Relaxed structures from a DFT study of a Si dangling bond (backed by two C and one N) near the interface of nitrided SiO2 on 4H-SiC(11-20)

They can include metastable forms and reference structures, such as a clean host or a free molecule. Learned potentials proposed many of the starting structures, and made any amorphous part.

A reaction's end (C68H6N13O60Si107, net moment 1 μB), relaxed in r2SCAN:
254
Lattice="10.6618 0 0 0 10.0772 0 0.2082 1.0451 27.3764" pbc="T T T"
Si 2.638 0.175 0.595
C 2.728 2.136 0.559
Si 0.953 2.886 0.631
Si 8.02 0.404 0.724
Si 9.954 5.391 0.677
Si 6.201 7.82 0.707
C 6.307 9.693 0.698
Si 6.273 2.858 0.777
N 0.88 4.648 0.846
Si 4.593 5.291 0.773
Si 0.937 7.847 0.767
N 1.008 9.61 0.846
N 7.858 2.155 0.903
N 6.217 4.61 0.892
N 4.627 7.043 0.903
N 10.012 7.141 0.895
C 0.046 2.133 2.127
C 8.939 4.672 2.119
C 7.209 7.176 2.148
C 3.623 9.664 2.123
Si 0.079 0.244 2.167
Si 5.38 0.268 2.196
C 5.353 2.151 2.24
Si 3.588 2.749 2.198
Si 8.917 2.781 2.17
C 3.588 4.646 2.215
Si 1.824 5.278 2.197
Si 7.17 5.289 2.193
C 1.878 7.159 2.214
Si 3.65 7.758 2.204
Si 8.983 7.804 2.177
C 8.967 9.705 2.153
Si 2.725 0.223 3.707
Si 8.074 0.253 3.73
C 2.7 2.123 3.722
C 8.069 2.155 3.745
Si 0.924 2.757 3.717
C 0.94 4.649 3.742
Si 9.827 5.287 3.721
C 9.835 7.188 3.745
Si 0.962 7.798 3.749
Si 6.303 7.803 3.729
C 0.944 9.691 3.735
C 6.291 9.695 3.724
Si 6.277 2.772 3.758
C 6.29 4.665 3.754
Si 4.5 5.279 3.757
C 4.522 7.18 3.761
Si 0.067 0.244 5.278
Si 5.4 0.244 5.269
C 0.056 2.138 5.269
C 5.388 2.139 5.284
Si 3.606 2.755 5.271
Si 8.945 2.766 5.283
C 3.61 4.645 5.285
C 8.945 4.655 5.268
Si 1.833 5.277 5.279
Si 7.17 5.287 5.286
C 1.847 7.175 5.282
C 7.181 7.182 5.272
Si 3.626 7.801 5.286
Si 8.956 7.805 5.281
C 3.62 9.69 5.26
C 8.951 9.693 5.273
C 2.724 2.137 6.815
C 8.055 2.142 6.822
Si 0.948 2.761 6.81
Si 6.278 2.765 6.819
C 0.949 4.649 6.817
C 6.281 4.654 6.822
Si 4.503 5.281 6.821
Si 9.837 5.284 6.811
C 4.511 7.177 6.824
C 9.843 7.179 6.816
Si 0.957 7.801 6.816
Si 6.287 7.803 6.81
C 0.954 9.69 6.821
C 6.284 9.692 6.809
Si 2.73 10.321 6.81
Si 8.062 10.324 6.814
C 10.723 2.137 8.35
C 1.847 7.176 8.347
C 7.179 7.179 8.343
Si 5.396 10.324 8.346
C 5.39 2.141 8.352
Si 3.614 2.762 8.359
Si 8.945 2.762 8.361
C 3.615 4.651 8.357
C 8.947 4.651 8.352
Si 1.838 5.281 8.353
Si 7.172 5.285 8.356
Si 3.623 7.802 8.36
Si 8.955 7.802 8.351
C 3.619 9.692 8.354
C 8.953 9.691 8.354
Si 0.067 10.321 8.365
C 2.723 2.138 9.906
C 8.053 2.14 9.902
Si 0.943 2.756 9.892
Si 6.277 2.766 9.887
C 0.948 4.646 9.889
C 6.282 4.655 9.894
Si 4.508 5.284 9.892
Si 9.833 5.278 9.893
C 4.519 7.181 9.899
C 9.848 7.174 9.883
Si 0.965 7.797 9.884
Si 6.295 7.804 9.881
C 0.957 9.687 9.915
C 6.288 9.692 9.878
Si 2.734 10.319 9.903
Si 8.066 10.323 9.895
C 10.717 2.131 11.425
C 5.396 2.151 11.422
Si 3.606 2.766 11.45
C 8.934 4.645 11.439
C 3.629 4.659 11.429
Si 1.843 5.27 11.42
Si 7.161 5.288 11.434
C 1.859 7.176 11.406
C 7.186 7.186 11.413
Si 3.641 7.801 11.444
Si 8.973 7.803 11.419
C 3.623 9.697 11.45
C 8.95 9.695 11.437
Si 5.411 10.327 11.412
Si 8.932 2.749 11.454
Si 10.728 10.312 11.467
Si 9.853 5.289 12.95
C 9.896 7.176 12.949
C 2.679 2.143 13.029
C 8.042 2.134 13.036
Si 0.904 2.721 12.991
Si 6.27 2.77 12.982
C 0.94 4.626 12.965
C 6.276 4.662 13.016
Si 4.491 5.289 12.992
C 4.563 7.173 13.014
Si 1.003 7.789 12.961
Si 6.329 7.802 12.973
C 6.306 9.698 12.955
Si 2.715 10.335 12.997
Si 8.085 10.309 13.006
C 0.962 9.676 13.069
N 2.017 7.103 14.227
N 10.591 2.004 14.291
N 5.235 2.138 14.258
N 3.499 4.622 14.306
N 7.333 7.144 14.274
Si 1.888 5.367 14.401
Si 8.949 7.822 14.432
N 9.021 9.588 14.351
Si 5.349 10.451 14.372
Si 9.024 2.784 14.538
Si 3.651 2.869 14.463
C 9.01 4.68 14.538
Si 7.254 5.384 14.459
Si 3.589 7.816 14.475
C 3.652 9.682 14.477
Si 10.618 10.337 14.553
H 3.141 10.041 15.38
O 6.308 10.075 15.609
O 0.929 5.154 15.723
O 9.659 7.118 15.742
O 6.48 4.934 15.814
Si 9.99 5.503 15.914
O 4.151 7.291 15.91
O 3.149 2.509 15.992
N 8.477 2.295 16.059
O 0.445 9.922 16.084
H 8.366 1.315 16.264
H 7.81 2.85 16.568
O 4.138 4.675 17.099
Si 5.72 5.031 17.218
Si 6.313 9.969 17.191
Si 3.308 3.324 17.402
O 9.546 5.079 17.414
Si 4.581 7.543 17.443
O 5.071 9.066 17.645
O 7.726 9.348 17.605
Si 0.521 9.979 17.721
O 6.274 1.356 17.816
O 5.803 6.535 17.786
O 1.869 3.591 18.052
O 0.394 1.44 18.167
O 6.375 3.953 18.223
O 1.937 9.418 18.27
O 4.158 2.538 18.547
O 3.374 7.295 18.486
H 8.505 2.54 18.58
O 10.048 9.153 18.552
Si 5.765 2.548 18.748
Si 0.952 2.674 19.022
Si 9.879 5.041 18.992
Si 8.501 9.275 19.017
O 0.42 6.087 19.314
Si 2.721 8.497 19.353
O 10.361 3.578 19.486
O 7.871 8.005 19.788
O 8.613 5.486 19.913
O 8.239 10.567 19.968
O 3.93 9.298 20.065
O 1.838 2.176 20.275
O 6.26 2.318 20.252
O 1.763 7.932 20.531
Si 0.64 6.803 20.754
Si 8.416 6.857 20.775
Si 7.18 1.195 20.98
O 9.876 7.409 21.246
Si 4.544 9.76 21.483
O 6.129 10.129 21.471
Si 2.354 1.838 21.751
O 3.736 1.024 21.85
O 1.02 5.709 21.892
O 7.443 6.618 22.034
O 8.038 1.957 22.126
O 1.168 0.986 22.466
O 4.288 8.563 22.538
O 2.66 3.168 22.628
O 9.676 4.107 22.643
O 6.995 4.212 22.945
Si 8.319 3.272 23.041
Si 10.836 5.148 23.159
Si 6.83 5.789 23.299
O 5.295 6.296 23.567
Si 4.934 7.874 23.845
O 10.172 6.359 23.969
O 6.387 8.529 24.052
Si 1.023 10.847 24.063
Si 2.319 3.393 24.193
O 1.204 4.544 24.239
O 10.136 10.716 24.433
O 1.917 9.592 24.512
O 8.585 2.786 24.57
O 7.685 5.981 24.671
O 1.648 2.061 24.818
O 8.884 8.258 25.039
O 7.559 10.523 25.007
O 3.604 3.749 25.087
Si 9.094 6.658 25.113
O 4.007 8.221 25.139
Si 8.896 1.33 25.19
Si 7.429 8.933 25.191
Si 2.85 9.178 25.765
Si 4.049 3.998 26.616
O 9.538 6.126 26.577
O 6.908 8.4 26.618
O 3.396 10.495 26.608
O 9.173 1.313 26.776
O 5.602 3.478 26.825
H 0.417 3.619 26.773
O 4.118 5.626 26.84
O 1.884 8.374 26.786
H 5.976 11.085 27.183

A reaction's end (C68H6N13O60Si107, net moment 1 μB), relaxed in r2SCAN:
254
Lattice="10.6618 0 0 0 10.0772 0 0.2082 1.0451 27.3764" pbc="T T T"
Si 2.638 0.173 0.6
C 2.728 2.133 0.558
Si 0.952 2.884 0.635
Si 8.019 0.402 0.731
Si 9.955 5.389 0.684
Si 6.201 7.818 0.712
C 6.307 9.691 0.701
Si 6.272 2.855 0.78
N 0.881 4.647 0.849
Si 4.592 5.288 0.775
Si 0.937 7.845 0.774
N 1.008 9.608 0.849
N 7.858 2.153 0.905
N 6.217 4.608 0.893
N 4.627 7.04 0.903
N 10.012 7.139 0.897
C 0.046 2.131 2.13
C 8.938 4.67 2.122
C 3.623 9.662 2.126
Si 0.08 0.242 2.171
Si 5.38 0.266 2.201
C 5.353 2.149 2.242
Si 3.588 2.748 2.201
Si 8.916 2.78 2.175
C 3.588 4.645 2.216
Si 1.824 5.276 2.202
Si 7.169 5.286 2.196
C 1.879 7.157 2.219
C 7.209 7.174 2.151
Si 3.65 7.755 2.208
Si 8.983 7.802 2.182
C 8.967 9.703 2.158
Si 2.725 0.222 3.712
Si 8.075 0.252 3.736
C 2.7 2.122 3.725
C 8.07 2.155 3.748
Si 0.924 2.756 3.721
C 0.94 4.648 3.745
Si 9.827 5.286 3.726
C 9.835 7.187 3.748
Si 6.303 7.802 3.734
C 0.944 9.69 3.738
C 6.292 9.694 3.728
Si 6.277 2.77 3.763
C 6.29 4.664 3.757
Si 4.5 5.277 3.761
C 4.522 7.179 3.764
Si 0.962 7.797 3.754
Si 0.067 0.244 5.283
Si 5.401 0.243 5.274
C 0.057 2.137 5.272
C 5.388 2.139 5.288
Si 3.607 2.755 5.275
Si 8.945 2.766 5.29
C 3.611 4.645 5.288
C 8.945 4.655 5.271
Si 1.833 5.277 5.284
Si 7.17 5.287 5.29
C 1.848 7.174 5.285
C 7.181 7.182 5.275
Si 3.626 7.801 5.29
Si 8.956 7.804 5.286
C 3.621 9.69 5.263
C 8.951 9.693 5.277
C 2.725 2.138 6.819
C 8.056 2.143 6.828
Si 0.947 2.761 6.816
Si 6.28 2.766 6.825
C 0.949 4.649 6.82
C 6.282 4.655 6.826
Si 4.504 5.281 6.825
Si 9.837 5.283 6.816
C 4.512 7.177 6.826
C 9.843 7.179 6.819
Si 0.958 7.801 6.82
Si 6.288 7.804 6.814
C 0.955 9.69 6.824
C 6.285 9.692 6.813
Si 2.73 10.321 6.814
Si 8.063 10.326 6.82
C 1.849 7.175 8.348
C 7.179 7.18 8.348
C 5.392 2.142 8.357
C 10.723 2.138 8.354
Si 3.616 2.764 8.365
Si 8.945 2.763 8.373
C 3.614 4.652 8.36
C 8.948 4.652 8.353
Si 1.838 5.28 8.357
Si 7.174 5.286 8.361
Si 3.623 7.803 8.362
Si 8.955 7.804 8.356
C 3.62 9.693 8.357
C 8.953 9.693 8.359
Si 0.067 10.322 8.369
Si 5.398 10.327 8.351
C 2.724 2.139 9.909
C 8.062 2.147 9.92
Si 0.944 2.755 9.898
Si 6.285 2.768 9.895
C 0.947 4.647 9.895
C 6.28 4.657 9.896
Si 4.508 5.283 9.894
Si 9.829 5.282 9.895
C 4.52 7.183 9.9
C 9.85 7.177 9.885
Si 0.966 7.798 9.883
Si 6.296 7.808 9.885
C 0.959 9.683 9.915
C 6.29 9.696 9.883
Si 2.732 10.321 9.905
Si 8.068 10.333 9.901
C 10.725 2.115 11.422
C 5.391 2.155 11.427
C 3.63 4.661 11.431
C 8.925 4.66 11.432
Si 1.848 5.277 11.424
Si 7.161 5.295 11.43
C 1.861 7.181 11.404
C 7.184 7.191 11.418
Si 3.638 7.805 11.44
Si 8.976 7.798 11.424
C 8.952 9.691 11.441
Si 5.408 10.331 11.414
Si 3.598 2.77 11.454
Si 8.96 2.773 11.497
C 3.622 9.702 11.454
Si 10.731 10.31 11.465
C 8.004 2.109 13.038
C 2.665 2.153 13.032
Si 0.859 2.75 12.994
Si 6.255 2.777 12.979
C 0.962 4.651 12.97
C 6.275 4.669 13.019
Si 9.856 5.245 12.953
Si 4.487 5.292 12.992
C 4.558 7.175 13.009
C 9.894 7.167 12.955
Si 0.999 7.783 12.958
Si 6.322 7.803 12.972
C 6.301 9.695 12.962
Si 2.714 10.348 12.999
Si 8.08 10.298 12.998
C 0.967 9.666 13.068
N 2.016 7.12 14.237
N 5.233 2.154 14.273
Si 9.148 2.872 14.292
N 3.503 4.631 14.319
N 7.32 7.154 14.288
N 10.645 1.965 14.361
Si 1.893 5.384 14.399
Si 8.946 7.819 14.426
N 9.016 9.592 14.362
Si 5.351 10.464 14.37
Si 3.636 2.876 14.459
Si 7.239 5.398 14.469
Si 3.59 7.824 14.463
C 3.66 9.69 14.485
C 8.988 4.723 14.57
Si 10.635 10.3 14.555
H 3.145 10.047 15.387
O 6.342 10.15 15.616
O 0.924 5.174 15.727
O 6.454 4.91 15.816
O 9.657 7.147 15.76
H 8.293 1.233 15.916
Si 9.988 5.538 15.907
O 4.174 7.287 15.89
N 8.478 2.237 15.98
O 3.138 2.513 15.996
O 0.437 9.858 16.099
H 7.609 2.688 16.264
H 9.158 2.384 16.728
O 4.118 4.674 17.14
Si 5.702 5.03 17.222
Si 6.323 9.979 17.194
Si 3.289 3.314 17.409
O 9.537 5.052 17.397
Si 4.581 7.55 17.421
O 5.075 9.077 17.62
O 7.733 9.347 17.609
Si 0.511 9.957 17.724
O 6.319 1.369 17.833
O 5.792 6.536 17.79
O 0.313 1.443 18.106
O 1.845 3.559 18.064
O 6.379 3.946 18.215
O 1.934 9.472 18.319
O 3.349 7.315 18.439
O 4.153 2.517 18.546
O 10.048 9.139 18.579
Si 5.756 2.552 18.754
Si 0.894 2.651 19.008
Si 9.854 5.033 18.982
Si 8.498 9.285 19.029
O 0.422 6.037 19.321
O 10.268 3.532 19.427
Si 2.724 8.495 19.351
O 7.858 8.035 19.821
O 8.59 5.505 19.888
O 8.239 10.61 19.939
O 3.96 9.251 20.061
O 1.753 2.143 20.271
O 6.267 2.342 20.254
O 1.767 7.904 20.515
Si 0.644 6.778 20.75
Si 8.41 6.863 20.777
Si 7.182 1.211 20.977
O 9.882 7.394 21.233
Si 4.548 9.759 21.474
O 6.13 10.143 21.458
Si 2.323 1.819 21.738
O 3.718 1.024 21.786
O 1.024 5.697 21.897
O 7.448 6.612 22.038
O 8.041 1.96 22.128
O 1.164 0.951 22.472
O 2.639 3.147 22.615
O 9.674 4.107 22.638
O 4.292 8.585 22.552
Si 8.319 3.273 23.048
O 6.993 4.211 22.952
Si 10.836 5.142 23.166
Si 6.83 5.789 23.306
O 5.295 6.302 23.564
Si 4.938 7.88 23.853
O 10.172 6.354 23.971
O 6.395 8.528 24.052
Si 1.023 10.829 24.073
Si 2.319 3.38 24.189
O 1.203 4.53 24.239
O 10.135 10.711 24.44
O 1.918 9.577 24.521
O 8.591 2.784 24.573
O 7.687 5.98 24.675
O 1.652 2.047 24.814
O 8.887 8.257 25.039
O 7.561 10.523 25.007
O 3.605 3.741 25.08
Si 9.096 6.657 25.12
O 4.014 8.22 25.147
Si 8.898 1.328 25.199
Si 7.433 8.934 25.196
Si 2.854 9.171 25.777
Si 4.048 3.993 26.615
O 9.541 6.124 26.579
O 6.909 8.399 26.62
O 3.396 10.493 26.611
O 9.173 1.311 26.782
O 5.602 3.476 26.824
H 0.418 3.618 26.775
O 4.118 5.622 26.838
O 1.887 8.368 26.795
H 5.976 11.085 27.188

A reaction's end (C68H6N13O60Si107, net moment 1 μB), relaxed in r2SCAN:
254
Lattice="10.6618 0 0 0 10.0772 0 0.2082 1.0451 27.3764" pbc="T T T"
Si 2.64 0.176 0.597
C 2.73 2.137 0.562
Si 0.955 2.886 0.634
Si 8.022 0.405 0.726
Si 9.956 5.391 0.681
Si 6.203 7.821 0.709
C 6.309 9.694 0.699
Si 6.275 2.859 0.78
N 0.882 4.649 0.849
Si 4.595 5.293 0.777
Si 0.94 7.847 0.77
N 1.011 9.611 0.848
N 7.86 2.156 0.905
N 6.219 4.612 0.895
N 4.629 7.044 0.905
N 10.014 7.142 0.896
C 0.048 2.134 2.13
C 8.941 4.673 2.123
C 7.211 7.177 2.15
C 3.625 9.665 2.126
Si 0.081 0.245 2.168
Si 5.382 0.269 2.198
C 5.354 2.152 2.243
Si 3.59 2.751 2.201
Si 8.918 2.783 2.173
C 3.589 4.648 2.218
Si 1.826 5.279 2.2
Si 7.171 5.29 2.196
C 1.88 7.16 2.217
Si 3.651 7.759 2.206
Si 8.985 7.805 2.179
C 8.968 9.706 2.155
Si 2.726 0.225 3.709
Si 8.076 0.254 3.732
C 2.701 2.124 3.725
C 8.071 2.157 3.747
Si 0.925 2.758 3.719
C 0.942 4.651 3.745
Si 9.829 5.289 3.724
C 9.837 7.19 3.746
Si 6.305 7.805 3.73
C 0.945 9.693 3.737
C 6.293 9.697 3.726
Si 6.278 2.773 3.761
C 6.292 4.667 3.757
Si 4.501 5.281 3.76
C 4.524 7.181 3.764
Si 0.964 7.8 3.752
Si 0.068 0.246 5.279
Si 5.401 0.245 5.27
C 0.058 2.139 5.271
C 5.389 2.141 5.286
Si 3.607 2.757 5.273
Si 8.946 2.768 5.285
C 3.612 4.647 5.288
C 8.946 4.657 5.271
Si 1.834 5.279 5.282
Si 7.171 5.289 5.287
C 1.849 7.177 5.284
C 7.182 7.184 5.273
Si 3.627 7.803 5.288
Si 8.957 7.807 5.282
C 3.622 9.692 5.262
C 8.952 9.695 5.275
C 2.725 2.139 6.817
C 8.056 2.144 6.824
Si 0.948 2.763 6.812
Si 6.279 2.767 6.821
C 0.95 4.652 6.819
C 6.282 4.656 6.824
Si 4.505 5.283 6.823
Si 9.838 5.287 6.813
C 4.512 7.179 6.826
C 9.844 7.181 6.817
Si 0.959 7.803 6.817
Si 6.288 7.806 6.811
C 0.955 9.691 6.822
C 6.285 9.694 6.811
Si 2.731 10.323 6.812
Si 8.063 10.326 6.815
C 1.848 7.178 8.348
C 7.179 7.181 8.344
Si 5.397 10.326 8.348
C 5.39 2.143 8.353
C 10.723 2.139 8.35
Si 3.614 2.764 8.361
Si 8.946 2.764 8.362
C 3.615 4.654 8.359
C 8.948 4.653 8.354
Si 1.839 5.284 8.355
Si 7.173 5.288 8.357
Si 3.624 7.804 8.361
Si 8.956 7.804 8.351
C 3.619 9.694 8.355
C 8.953 9.693 8.355
Si 0.068 10.323 8.366
C 2.724 2.14 9.908
C 8.053 2.142 9.903
Si 0.943 2.759 9.892
Si 6.277 2.768 9.889
C 0.948 4.648 9.891
C 6.283 4.657 9.894
Si 4.508 5.286 9.894
Si 9.833 5.281 9.894
C 4.52 7.183 9.9
C 9.849 7.177 9.883
Si 0.965 7.8 9.884
Si 6.296 7.807 9.882
C 0.958 9.689 9.916
C 6.288 9.695 9.88
Si 2.734 10.321 9.905
Si 8.066 10.326 9.895
C 10.716 2.135 11.422
C 5.395 2.154 11.424
C 8.935 4.647 11.44
C 3.629 4.661 11.432
Si 1.843 5.272 11.423
Si 7.161 5.291 11.433
C 1.86 7.178 11.405
C 7.187 7.189 11.412
Si 3.641 7.803 11.445
Si 8.974 7.806 11.418
C 8.95 9.698 11.437
Si 5.41 10.33 11.414
Si 3.606 2.769 11.452
Si 8.932 2.752 11.455
C 3.623 9.7 11.452
Si 10.728 10.315 11.467
C 9.897 7.179 12.947
C 2.678 2.146 13.031
C 8.04 2.138 13.037
Si 0.904 2.724 12.988
Si 6.267 2.772 12.986
C 0.94 4.629 12.972
C 6.276 4.664 13.013
Si 4.492 5.292 12.995
Si 9.854 5.292 12.951
C 4.564 7.176 13.014
Si 1.004 7.793 12.959
Si 6.33 7.805 12.972
C 6.305 9.702 12.959
Si 2.714 10.337 12.999
Si 8.083 10.313 13.005
C 0.961 9.677 13.067
N 2.022 7.111 14.221
N 10.58 1.996 14.274
N 5.229 2.14 14.259
N 3.499 4.626 14.31
N 7.333 7.146 14.271
N 9.016 9.592 14.35
Si 1.89 5.379 14.404
Si 8.947 7.827 14.427
Si 5.348 10.455 14.377
Si 9.015 2.786 14.541
Si 3.647 2.872 14.467
C 9.011 4.684 14.541
Si 7.254 5.387 14.455
Si 3.593 7.818 14.476
C 3.652 9.683 14.48
Si 10.614 10.334 14.55
H 3.141 10.04 15.384
O 6.296 10.077 15.622
O 0.936 5.202 15.735
O 9.661 7.132 15.734
O 6.468 4.939 15.798
Si 9.989 5.518 15.914
O 4.154 7.281 15.908
N 8.374 2.276 16.016
O 3.139 2.513 15.996
O 0.445 9.919 16.081
H 8.279 1.306 16.256
H 10.605 3.045 16.429
H 8.05 2.901 16.733
O 4.147 4.662 17.114
Si 5.733 5.011 17.212
Si 6.313 9.946 17.202
Si 3.305 3.318 17.412
O 9.497 5.138 17.414
Si 4.59 7.515 17.443
O 7.728 9.317 17.601
O 5.073 9.04 17.651
Si 0.53 9.945 17.717
O 5.816 6.513 17.787
O 6.294 1.316 17.864
O 1.87 3.587 18.073
O 0.42 1.395 18.194
O 6.408 3.918 18.192
O 1.942 9.363 18.252
O 4.165 2.524 18.548
O 3.388 7.255 18.489
O 10.049 9.129 18.548
Si 5.771 2.536 18.746
Si 0.922 2.672 19.017
Si 9.846 5.037 18.986
Si 8.505 9.277 19.014
O 0.421 6.032 19.333
Si 2.728 8.458 19.347
O 10.272 3.533 19.4
O 7.875 8.028 19.819
O 8.594 5.492 19.917
O 8.249 10.599 19.932
O 3.929 9.271 20.058
O 1.788 2.227 20.302
O 6.285 2.349 20.25
O 1.769 7.895 20.524
Si 0.646 6.771 20.76
Si 8.417 6.862 20.786
Si 7.19 1.205 20.963
O 9.888 7.39 21.25
O 6.13 10.137 21.435
Si 4.545 9.766 21.462
O 3.734 1.037 21.797
Si 2.347 1.848 21.751
O 1.03 5.69 21.908
O 7.45 6.622 22.047
O 8.041 1.95 22.127
O 1.179 0.979 22.475
O 4.295 8.588 22.542
O 2.67 3.162 22.645
O 9.677 4.097 22.639
O 6.996 4.213 22.947
Si 8.318 3.267 23.04
Si 10.834 5.134 23.17
Si 6.829 5.789 23.305
O 5.294 6.304 23.562
Si 4.938 7.884 23.842
O 10.165 6.346 23.974
O 6.394 8.532 24.051
Si 1.029 10.84 24.07
Si 2.32 3.386 24.207
O 1.194 4.526 24.254
O 10.139 10.716 24.435
O 1.917 9.583 24.518
O 8.585 2.784 24.57
O 7.678 5.978 24.681
O 1.657 2.05 24.83
O 8.887 8.253 25.04
O 7.565 10.521 25.012
O 3.606 3.751 25.094
Si 9.09 6.653 25.119
O 4.014 8.224 25.14
Si 8.9 1.33 25.193
Si 7.433 8.932 25.193
Si 2.856 9.175 25.77
Si 4.051 3.999 26.623
O 9.537 6.124 26.582
O 6.91 8.4 26.619
O 3.399 10.495 26.612
O 9.177 1.316 26.779
O 5.604 3.48 26.828
H 0.42 3.62 26.776
O 4.12 5.628 26.844
O 1.891 8.371 26.793
H 5.978 11.087 27.185
